Relaxed structures from a DFT study of (1,5-cyclooctadiene)dimethylplatinum adsorbed on hydroxylated α-Al2O3(0001), with 15.3 bridging OH per nm²

They can include metastable forms and reference structures, such as a clean host or a free molecule. Learned potentials proposed many of the starting structures, and made any amorphous part.

The free adsorbate (C10H18Pt), relaxed in r2SCAN+rVV10:
29
C10H18Pt
Pt 0.16 0.634 -0.784
C 0.886 0.49 -2.703
H 1.909 0.881 -2.718
H 0.911 -0.542 -3.062
H 0.299 1.092 -3.4
C -0.091 2.639 -1.166
H 0.76 3.052 -1.711
H -0.242 3.222 -0.252
H -0.975 2.766 -1.8
C -1.285 -1.817 0.481
C -2.092 -0.553 0.833
C -1.27 0.708 0.895
C 0.001 0.826 1.436
C 0.75 -0.292 2.128
C 1.678 -1.077 1.181
C 1.127 -1.264 -0.209
C -0.188 -1.559 -0.531
H -1.97 -2.561 0.072
H -0.857 -2.263 1.379
H -2.859 -0.402 0.07
H -2.629 -0.703 1.779
H -1.827 1.625 0.726
H 0.364 1.831 1.625
H 0.042 -0.963 2.614
H 1.356 0.136 2.929
H 1.93 -2.049 1.624
H 2.622 -0.535 1.084
H 1.876 -1.423 -0.979
H -0.385 -1.898 -1.543

A slab (Al49C10H39O84Pt), relaxed in r2SCAN+rVV10 with the first 35 atoms held:
183
Lattice="12.5758 0 0 -6.2879 10.891 0 0 0 28" pbc="T T F"
Al 0.001 0 5
Al 8.085 1.556 5
Al 3.594 3.112 5
Al -0.897 4.668 5
Al 7.187 6.224 5
Al 2.696 7.78 5
Al -1.796 9.335 5
O 11.002 0.59 5.137
O 1.299 1.069 5.137
O 3.871 1.453 5.137
O 6.511 2.146 5.137
O 9.383 2.625 5.137
O -0.621 3.009 5.137
O 2.019 3.702 5.137
O 4.892 4.181 5.137
O 7.464 4.565 5.137
O -2.472 5.258 5.137
O 0.401 5.737 5.137
O 2.972 6.121 5.137
O 5.612 6.814 5.137
O -4.091 7.293 5.137
O -1.519 7.677 5.137
O 1.121 8.369 5.137
O 3.994 8.848 5.137
O 6.565 9.233 5.137
O -3.37 9.925 5.137
O -0.498 10.404 5.137
O 2.074 10.789 5.137
Al 5.391 1.038 6.002
Al 0.899 2.594 6.002
Al 8.984 4.149 6.002
Al 4.492 5.705 6.002
Al 0.001 7.261 6.002
Al -4.49 8.817 6.002
Al 3.594 10.373 6.002
Al 2.695 0.52 6.281
Al 10.78 2.075 6.28
Al 6.288 3.631 6.282
Al 1.797 5.187 6.281
Al -2.694 6.742 6.28
Al 5.39 8.298 6.281
Al 0.899 9.854 6.28
O 4.274 0.066 7.282
O 6.788 0.559 7.278
O 9.597 0.933 7.278
O -0.216 1.621 7.278
O 2.298 2.115 7.277
O 5.106 2.489 7.281
O 7.867 3.177 7.282
O 10.38 3.671 7.277
O 0.615 4.045 7.277
O 3.378 4.734 7.281
O 5.891 5.227 7.279
O 8.699 5.601 7.279
O -1.114 6.289 7.28
O 1.4 6.782 7.279
O 4.208 7.156 7.28
O 6.97 7.845 7.281
O -3.092 8.339 7.278
O -0.283 8.712 7.278
O 2.479 9.4 7.281
O 4.992 9.893 7.277
O -4.775 10.267 7.279
Al 0.001 0 8.149
Al -1.795 9.333 8.148
Al 8.086 1.554 8.151
Al 3.593 3.111 8.153
Al -0.897 4.665 8.15
Al 7.187 6.222 8.152
Al 2.697 7.777 8.153
Al 5.384 1.04 8.612
Al 0.897 2.594 8.612
Al 8.98 4.15 8.611
Al 4.489 5.706 8.614
Al -0.001 7.26 8.61
Al -4.495 8.819 8.612
Al 3.591 10.371 8.611
O 8.361 0.12 9.464
O 11.184 0.476 9.461
O 1.111 0.96 9.46
O 3.867 1.678 9.468
O 6.693 2.031 9.473
O 9.195 2.52 9.466
O -0.626 3.233 9.457
O 2.206 3.593 9.462
O 4.707 4.077 9.47
O 7.462 4.789 9.465
O -2.29 5.146 9.466
O 0.212 5.632 9.465
O 2.97 6.343 9.467
O 5.796 6.701 9.472
O 8.297 7.189 9.466
O -1.52 7.902 9.46
O 1.305 8.257 9.468
O 3.807 8.742 9.468
O 6.563 9.454 9.468
O -3.191 9.812 9.474
O -0.682 10.299 9.463
Al 2.689 0.518 10.398
Al 10.78 2.073 10.38
Al 6.291 3.63 10.386
Al 1.796 5.183 10.389
Al -2.694 6.742 10.378
Al 5.39 8.296 10.394
Al 0.902 9.853 10.383
Al 12.554 0.015 10.716
Al 8.064 1.576 10.725
Al 3.572 3.13 10.726
Al -0.922 4.688 10.723
Al 7.165 6.246 10.724
Al 2.673 7.796 10.725
Al -1.815 9.357 10.713
O 6.95 0.439 11.624
H 4.813 0.628 11.631
O 9.607 1.101 11.568
O -0.421 1.547 11.605
O 2.422 2.009 11.582
H 0.338 2.156 11.607
O 5.114 2.651 11.575
O 7.663 3.098 11.63
O -2.047 3.556 11.608
H 8.418 3.711 11.649
O 0.621 4.214 11.552
O 3.169 4.648 11.636
O 6.043 5.109 11.615
O 8.707 5.77 11.567
O -1.322 6.212 11.626
O 1.543 6.668 11.607
H -0.559 6.815 11.644
O 4.213 7.321 11.573
O 6.763 7.765 11.635
O -2.932 8.221 11.613
O -0.276 8.882 11.567
O 2.274 9.32 11.63
O 5.134 9.781 11.604
H 3.034 9.928 11.646
O -4.777 10.447 11.595
O -2.213 10.887 11.609
H 3.919 5.267 11.66
H 7.508 8.39 11.664
H 7.393 0.13 12.419
H -1.661 3.278 12.442
H 6.453 4.822 12.435
H 1.912 6.374 12.443
H -2.497 7.888 12.403
H 9.781 1.352 12.475
H 2.645 1.772 12.486
H 5.287 2.939 12.47
H 0.806 4.366 12.479
H 8.875 6.033 12.472
H 4.381 7.585 12.477
H -0.098 9.134 12.472
H 5.503 9.53 12.455
H -4.673 10.757 12.5
H -2.49 9.732 13.473
H 12.095 0.464 13.8
H 0.323 2.635 13.803
H 5.474 0.262 14.051
H 4.014 2.07 14.249
H 1.911 3.346 14.198
C 1.095 2.716 14.569
H -4.434 9.1 14.631
C -2.337 9.732 14.551
C 12.419 0.195 14.809
H -1.769 8.824 14.805
C 4.785 0.093 14.883
H 6.023 10.006 14.959
C 3.953 1.344 15.056
Pt 1.758 0.859 15.171
C -3.699 9.68 15.184
H 0.657 3.203 15.448
H 11.748 0.704 15.51
H -0.891 10.831 15.775
C 3.437 1.791 16.261
H 3.157 2.839 16.325
C -3.995 10.031 16.489
H -4.96 9.73 16.887
H -2.003 9.955 17.262
C -2.947 10.446 17.5
C 3.534 1.08 17.585
H 4.495 1.308 18.066
H 2.763 1.499 18.237
H -3.242 10.078 18.485

A slab (Al49C10H39O84Pt), relaxed in r2SCAN+rVV10 with the first 35 atoms held:
183
Lattice="12.5758 0 0 -6.2879 10.891 0 0 0 28" pbc="T T F"
Al 0.001 0 5
Al 8.085 1.556 5
Al 3.594 3.112 5
Al -0.897 4.668 5
Al 7.187 6.224 5
Al 2.696 7.78 5
Al -1.796 9.335 5
O 11.002 0.59 5.137
O 1.299 1.069 5.137
O 3.871 1.453 5.137
O 6.511 2.146 5.137
O 9.383 2.625 5.137
O -0.621 3.009 5.137
O 2.019 3.702 5.137
O 4.892 4.181 5.137
O 7.464 4.565 5.137
O -2.472 5.258 5.137
O 0.401 5.737 5.137
O 2.972 6.121 5.137
O 5.612 6.814 5.137
O -4.091 7.293 5.137
O -1.519 7.677 5.137
O 1.121 8.369 5.137
O 3.994 8.848 5.137
O 6.565 9.233 5.137
O -3.37 9.925 5.137
O -0.498 10.404 5.137
O 2.074 10.789 5.137
Al 5.391 1.038 6.002
Al 0.899 2.594 6.002
Al 8.984 4.149 6.002
Al 4.492 5.705 6.002
Al 0.001 7.261 6.002
Al -4.49 8.817 6.002
Al 3.594 10.373 6.002
Al 2.696 0.519 6.281
Al 10.78 2.075 6.281
Al 6.289 3.631 6.281
Al 1.797 5.187 6.281
Al -2.695 6.743 6.281
Al 5.391 8.298 6.281
Al 0.899 9.854 6.28
O 4.275 0.065 7.28
O 6.789 0.558 7.277
O 9.599 0.933 7.278
O -0.216 1.621 7.282
O 2.297 2.116 7.279
O 5.106 2.488 7.276
O 7.869 3.178 7.279
O 10.382 3.671 7.277
O 0.615 4.045 7.279
O 3.376 4.732 7.281
O 5.89 5.227 7.278
O 8.699 5.601 7.28
O -1.115 6.289 7.28
O 1.399 6.782 7.278
O 4.208 7.156 7.278
O 6.971 7.845 7.281
O -3.092 8.339 7.279
O -0.284 8.711 7.279
O 2.479 9.4 7.279
O 4.993 9.895 7.279
O -4.774 10.269 7.28
Al 8.085 1.555 8.149
Al 3.596 3.11 8.15
Al -0.898 4.667 8.148
Al 7.187 6.222 8.154
Al 2.697 7.778 8.15
Al -1.795 9.334 8.152
Al -6.286 10.89 8.152
Al 5.39 1.038 8.611
Al 0.896 2.595 8.611
Al 8.977 4.15 8.613
Al 4.49 5.705 8.612
Al -0.004 7.263 8.611
Al -4.494 8.816 8.612
Al 3.592 10.374 8.611
O 8.361 0.12 9.459
O 11.187 0.479 9.471
O 1.113 0.967 9.47
O 3.868 1.674 9.46
O 6.695 2.037 9.461
O 9.199 2.519 9.463
O -0.622 3.232 9.466
O 2.199 3.588 9.475
O 4.704 4.071 9.462
O 7.459 4.788 9.465
O -2.29 5.146 9.467
O 0.214 5.634 9.464
O 2.972 6.346 9.464
O 5.795 6.704 9.466
O 8.297 7.187 9.469
O -1.523 7.898 9.466
O 1.305 8.256 9.467
O 3.808 8.745 9.466
O 6.565 9.458 9.466
O -3.187 9.812 9.471
O -0.687 10.296 9.464
Al 2.698 0.518 10.381
Al 10.778 2.073 10.39
Al 6.288 3.627 10.4
Al 1.797 5.188 10.383
Al -2.698 6.74 10.39
Al 5.392 8.298 10.387
Al 0.9 9.852 10.387
Al 12.556 0.022 10.724
Al 8.063 1.574 10.715
Al 3.579 3.131 10.718
Al -0.925 4.687 10.714
Al 7.16 6.239 10.727
Al 2.674 7.804 10.721
Al -1.818 9.353 10.725
O 6.924 0.443 11.575
H 4.836 0.596 11.64
O 9.602 1.097 11.567
O -0.42 1.543 11.636
O 2.466 1.996 11.624
O 5.112 2.658 11.57
O 7.664 3.092 11.623
O -2.046 3.555 11.609
O 0.613 4.224 11.582
O 3.179 4.662 11.616
O 6.02 5.116 11.59
H 3.942 5.265 11.629
O 8.704 5.764 11.567
O -1.321 6.207 11.629
O 1.553 6.666 11.616
H -0.573 6.829 11.645
O 4.212 7.33 11.576
O 6.763 7.763 11.631
O -2.944 8.223 11.613
O -0.277 8.873 11.568
O 2.267 9.32 11.628
O 5.148 9.779 11.616
O -4.764 10.439 11.571
O -2.213 10.878 11.634
H 0.327 2.165 11.656
H 8.411 3.714 11.651
H 7.521 8.372 11.652
H 3.01 9.947 11.659
H 2.934 1.68 12.402
H -1.652 3.27 12.436
H 1.978 6.379 12.429
H -2.552 7.931 12.439
H 5.558 9.488 12.434
H 7.234 0.208 12.452
H 9.752 1.352 12.477
H 5.266 2.847 12.501
H 0.703 4.592 12.461
H 6.31 4.862 12.47
H 8.86 5.996 12.482
H 4.369 7.626 12.472
H -0.09 9.12 12.473
H -4.6 10.71 12.474
H 2.234 3.651 13.444
H 7.029 1.774 13.826
H 7.103 3.965 14.033
H 1.326 1.644 14.139
H 5.913 0.465 14.31
H 3.502 0.681 14.31
C 2.109 3.598 14.525
H 3.716 5.083 14.533
C 6.388 1.401 14.625
H 6.004 5.223 14.684
H 1.201 4.168 14.774
C 6.424 4.225 14.85
C 1.916 2.123 14.925
C 3.222 1.377 15.099
C 3.31 4.27 15.13
Pt 4.979 2.794 15.186
H 7.014 1.195 15.502
H 1.329 2.035 15.841
H 7.033 4.272 15.761
C 3.882 1.252 16.311
H 4.601 0.444 16.408
C 3.729 4.148 16.443
H 4.453 4.868 16.812
H 1.913 3.375 17.265
C 2.98 3.348 17.488
C 3.467 1.889 17.613
H 2.694 1.281 18.101
H 4.335 1.864 18.276
H 3.099 3.834 18.458

A slab (Al49C10H39O84Pt), relaxed in r2SCAN+rVV10 with the first 35 atoms held:
183
Lattice="12.5758 0 0 -6.2879 10.891 0 0 0 28" pbc="T T F"
Al 0.001 0 5
Al 8.085 1.556 5
Al 3.594 3.112 5
Al -0.897 4.668 5
Al 7.187 6.224 5
Al 2.696 7.78 5
Al -1.796 9.335 5
O 11.002 0.59 5.137
O 1.299 1.069 5.137
O 3.871 1.453 5.137
O 6.511 2.146 5.137
O 9.383 2.625 5.137
O -0.621 3.009 5.137
O 2.019 3.702 5.137
O 4.892 4.181 5.137
O 7.464 4.565 5.137
O -2.472 5.258 5.137
O 0.401 5.737 5.137
O 2.972 6.121 5.137
O 5.612 6.814 5.137
O -4.091 7.293 5.137
O -1.519 7.677 5.137
O 1.121 8.369 5.137
O 3.994 8.848 5.137
O 6.565 9.233 5.137
O -3.37 9.925 5.137
O -0.498 10.404 5.137
O 2.074 10.789 5.137
Al 5.391 1.038 6.002
Al 0.899 2.594 6.002
Al 8.984 4.149 6.002
Al 4.492 5.705 6.002
Al 0.001 7.261 6.002
Al -4.49 8.817 6.002
Al 3.594 10.373 6.002
Al 2.696 0.519 6.281
Al 10.78 2.075 6.281
Al 6.289 3.631 6.281
Al 1.797 5.187 6.281
Al -2.694 6.743 6.281
Al 5.39 8.298 6.281
Al 0.898 9.854 6.28
O 4.275 0.066 7.279
O 6.789 0.559 7.277
O 9.598 0.933 7.28
O -0.217 1.621 7.282
O 2.296 2.116 7.278
O 5.106 2.489 7.277
O 7.87 3.178 7.28
O 10.383 3.671 7.279
O 0.614 4.045 7.28
O 3.377 4.733 7.281
O 5.891 5.227 7.279
O 8.7 5.601 7.281
O -1.115 6.288 7.282
O 1.399 6.782 7.278
O 4.208 7.156 7.279
O 6.971 7.845 7.282
O -3.092 8.338 7.278
O -0.284 8.711 7.278
O 2.479 9.401 7.28
O 4.992 9.895 7.279
O -4.775 10.268 7.279
Al 2.695 7.778 8.149
Al 8.084 1.555 8.151
Al 3.595 3.11 8.151
Al -0.897 4.667 8.152
Al 7.188 6.222 8.153
Al -1.795 9.335 8.15
Al -6.286 10.889 8.151
Al 5.388 1.039 8.611
Al 0.897 2.595 8.611
Al 8.981 4.15 8.613
Al 4.49 5.706 8.611
Al -0.003 7.262 8.612
Al -4.492 8.816 8.611
Al 3.589 10.374 8.611
O 8.358 0.121 9.463
O 11.186 0.476 9.472
O 1.112 0.965 9.468
O 3.865 1.677 9.458
O 6.697 2.038 9.46
O 9.198 2.521 9.469
O -0.622 3.232 9.467
O 2.201 3.591 9.47
O 4.704 4.077 9.465
O 7.463 4.787 9.467
O -2.288 5.144 9.472
O 0.214 5.633 9.468
O 2.971 6.346 9.464
O 5.798 6.701 9.468
O 8.299 7.187 9.47
O -1.523 7.898 9.464
O 1.304 8.255 9.466
O 3.81 8.745 9.465
O 6.566 9.456 9.464
O -3.187 9.811 9.467
O -0.687 10.297 9.459
Al 2.699 0.517 10.384
Al 10.781 2.073 10.385
Al 6.287 3.628 10.388
Al 1.798 5.188 10.385
Al -2.693 6.74 10.393
Al 5.394 8.297 10.382
Al 0.891 9.852 10.391
Al 12.559 0.021 10.723
Al 8.059 1.572 10.721
Al 3.57 3.133 10.724
Al -0.92 4.688 10.725
Al 7.166 6.241 10.725
Al 2.675 7.803 10.718
Al -1.817 9.35 10.721
O 5.114 2.659 11.549
O 6.918 0.451 11.583
H 4.837 0.595 11.611
O 9.604 1.09 11.563
O -0.422 1.539 11.636
O 2.449 1.998 11.613
O 7.663 3.092 11.637
O -2.041 3.55 11.617
O 0.622 4.215 11.572
O 3.17 4.657 11.628
O 6.036 5.112 11.607
H 3.933 5.26 11.645
O 8.707 5.765 11.573
O -1.32 6.208 11.632
O 1.56 6.671 11.622
O 4.218 7.328 11.566
O 6.767 7.764 11.631
O -2.941 8.223 11.616
H 7.526 8.373 11.649
O -0.275 8.88 11.568
O 2.273 9.331 11.606
O 5.158 9.776 11.621
H 2.997 9.98 11.594
O -4.763 10.435 11.569
O -2.213 10.88 11.617
H 0.332 2.154 11.656
H 8.413 3.711 11.655
H -0.573 6.829 11.659
H 2.85 1.718 12.439
H -1.628 3.261 12.435
H 6.406 4.816 12.442
H 1.99 6.357 12.422
H -2.543 7.955 12.448
H 5.595 9.461 12.417
H 7.164 0.227 12.488
H 9.758 1.371 12.464
H 5.299 2.805 12.476
H 0.785 4.489 12.474
H 8.875 6.032 12.476
H 4.401 7.573 12.473
H -0.118 9.141 12.477
H -4.589 10.697 12.473
H 3.461 9.465 13.496
H 5.075 1.061 13.8
H -1.502 9.759 13.957
H 10.786 0.522 14.145
H 6.388 2.205 14.198
H 8.734 1.731 14.294
H 1.74 8.276 14.521
C 5.793 1.361 14.564
H -0.566 8.396 14.64
C 3.524 9.55 14.579
C -0.869 9.439 14.789
C 10.142 0.123 14.935
H 4.347 8.898 14.907
C 8.921 1.006 15.083
C 2.223 9.035 15.131
Pt 0.728 10.697 15.141
H 5.235 1.687 15.45
H -1.489 9.476 15.693
H 10.728 0.176 15.855
C 8.259 1.216 16.283
H 7.64 2.105 16.362
C 1.785 9.216 16.431
H 0.97 8.592 16.787
H 3.664 9.785 17.276
C 2.604 9.931 17.486
C 8.57 0.544 17.596
H 9.395 1.065 18.099
H 7.695 0.671 18.239
H 2.417 9.466 18.456

A slab (Al49C10H39O84Pt), relaxed in r2SCAN+rVV10 with the first 35 atoms held:
183
Lattice="12.5758 0 0 -6.2879 10.891 0 0 0 28" pbc="T T F"
Al 0.001 0 5
Al 8.085 1.556 5
Al 3.594 3.112 5
Al -0.897 4.668 5
Al 7.187 6.224 5
Al 2.696 7.78 5
Al -1.796 9.335 5
O 11.002 0.59 5.137
O 1.299 1.069 5.137
O 3.871 1.453 5.137
O 6.511 2.146 5.137
O 9.383 2.625 5.137
O -0.621 3.009 5.137
O 2.019 3.702 5.137
O 4.892 4.181 5.137
O 7.464 4.565 5.137
O -2.472 5.258 5.137
O 0.401 5.737 5.137
O 2.972 6.121 5.137
O 5.612 6.814 5.137
O -4.091 7.293 5.137
O -1.519 7.677 5.137
O 1.121 8.369 5.137
O 3.994 8.848 5.137
O 6.565 9.233 5.137
O -3.37 9.925 5.137
O -0.498 10.404 5.137
O 2.074 10.789 5.137
Al 5.391 1.038 6.002
Al 0.899 2.594 6.002
Al 8.984 4.149 6.002
Al 4.492 5.705 6.002
Al 0.001 7.261 6.002
Al -4.49 8.817 6.002
Al 3.594 10.373 6.002
Al 2.696 0.52 6.281
Al 10.779 2.075 6.281
Al 6.289 3.631 6.281
Al 1.797 5.187 6.281
Al -2.694 6.742 6.281
Al 5.39 8.299 6.281
Al 0.899 9.854 6.281
O 4.274 0.065 7.282
O 6.788 0.559 7.278
O 9.597 0.933 7.28
O -0.217 1.622 7.28
O 2.297 2.115 7.278
O 5.106 2.489 7.278
O 7.869 3.178 7.282
O 10.382 3.671 7.279
O 0.615 4.044 7.279
O 3.377 4.732 7.28
O 5.891 5.227 7.279
O 8.7 5.601 7.28
O -1.115 6.288 7.28
O 1.399 6.782 7.277
O 4.209 7.156 7.278
O 6.971 7.845 7.282
O -3.093 8.339 7.279
O -0.284 8.711 7.277
O 2.479 9.401 7.279
O 4.993 9.894 7.278
O -4.775 10.268 7.28
Al 0 -0.001 8.148
Al 2.696 7.778 8.149
Al -1.793 9.333 8.15
Al 8.085 1.554 8.154
Al 3.595 3.11 8.15
Al -0.897 4.667 8.152
Al 7.188 6.222 8.152
Al 5.389 1.037 8.612
Al 0.895 2.596 8.611
Al 8.98 4.149 8.612
Al 4.49 5.707 8.611
Al 0 7.261 8.611
Al -4.494 8.818 8.611
Al 3.587 10.373 8.613
O 8.357 0.12 9.465
O 11.184 0.478 9.467
O 1.112 0.966 9.464
O 3.87 1.678 9.464
O 6.693 2.037 9.467
O 9.195 2.52 9.469
O -0.625 3.231 9.466
O 2.203 3.589 9.467
O 4.707 4.078 9.466
O 7.464 4.79 9.466
O -2.289 5.145 9.471
O 0.211 5.628 9.464
O 2.971 6.343 9.458
O 5.798 6.702 9.472
O 8.299 7.19 9.47
O -1.521 7.898 9.46
O 1.306 8.26 9.461
O 3.809 8.743 9.464
O 6.564 9.456 9.466
O -3.191 9.812 9.475
O -0.686 10.295 9.463
Al 2.696 0.52 10.383
Al 10.776 2.073 10.39
Al 6.291 3.63 10.387
Al 1.798 5.185 10.386
Al -2.692 6.742 10.381
Al 5.389 8.296 10.39
Al 0.898 9.85 10.4
Al 12.549 0.02 10.714
Al 8.059 1.571 10.727
Al 3.572 3.136 10.721
Al -0.919 4.686 10.725
Al 7.167 6.246 10.724
Al 2.674 7.798 10.715
Al -1.811 9.355 10.718
O 6.919 0.448 11.592
H 4.84 0.597 11.631
O 9.602 1.097 11.568
O -0.423 1.54 11.629
O 2.452 1.999 11.616
H 0.325 2.162 11.645
O 5.11 2.662 11.576
O 7.661 3.096 11.631
O -2.046 3.555 11.613
O 0.621 4.206 11.568
O 3.166 4.653 11.628
O 6.047 5.112 11.616
O 8.71 5.772 11.571
O -1.314 6.211 11.634
O 1.534 6.666 11.574
H -0.554 6.82 11.639
O 4.212 7.32 11.567
O 6.767 7.767 11.636
O -2.924 8.22 11.623
O -0.278 8.881 11.57
O 2.274 9.315 11.623
O 5.14 9.778 11.609
O -4.777 10.448 11.582
O -2.211 10.885 11.617
H 8.419 3.705 11.652
H 3.908 5.279 11.659
H 7.514 8.389 11.655
H 3.021 9.937 11.652
H 2.876 1.712 12.429
H -1.654 3.263 12.439
H 6.456 4.821 12.434
H -2.457 7.906 12.402
H 5.534 9.494 12.436
H 7.21 0.194 12.471
H 9.758 1.329 12.482
H 5.268 2.957 12.472
H 0.809 4.453 12.473
H 8.875 6.04 12.474
H 1.843 6.432 12.452
H 4.363 7.575 12.477
H -0.124 9.069 12.501
H -4.686 10.814 12.462
H -3.15 9.893 13.455
H 1.633 7.994 13.83
H -4.079 7.881 14.112
H 1.699 10.182 14.056
H 0.504 6.683 14.274
H -1.906 6.906 14.273
C -3.287 9.824 14.535
H 4.609 0.415 14.585
C 0.981 7.609 14.615
H 6.889 0.54 14.722
H -4.195 10.394 14.783
C -3.489 8.343 14.908
C 1.021 10.431 14.877
C -2.187 7.588 15.073
Pt -0.426 8.997 15.192
C -2.089 10.481 15.162
H 1.595 7.381 15.494
H -4.079 8.243 15.821
H 1.631 10.467 15.788
C -1.532 7.436 16.284
H -0.816 6.623 16.367
C -1.676 10.328 16.474
H 5.337 0.148 16.86
H -3.497 9.545 17.275
C -2.43 9.51 17.5
C -1.948 8.048 17.598
H -2.725 7.432 18.071
H -1.082 8.006 18.263
H -2.312 9.977 18.48
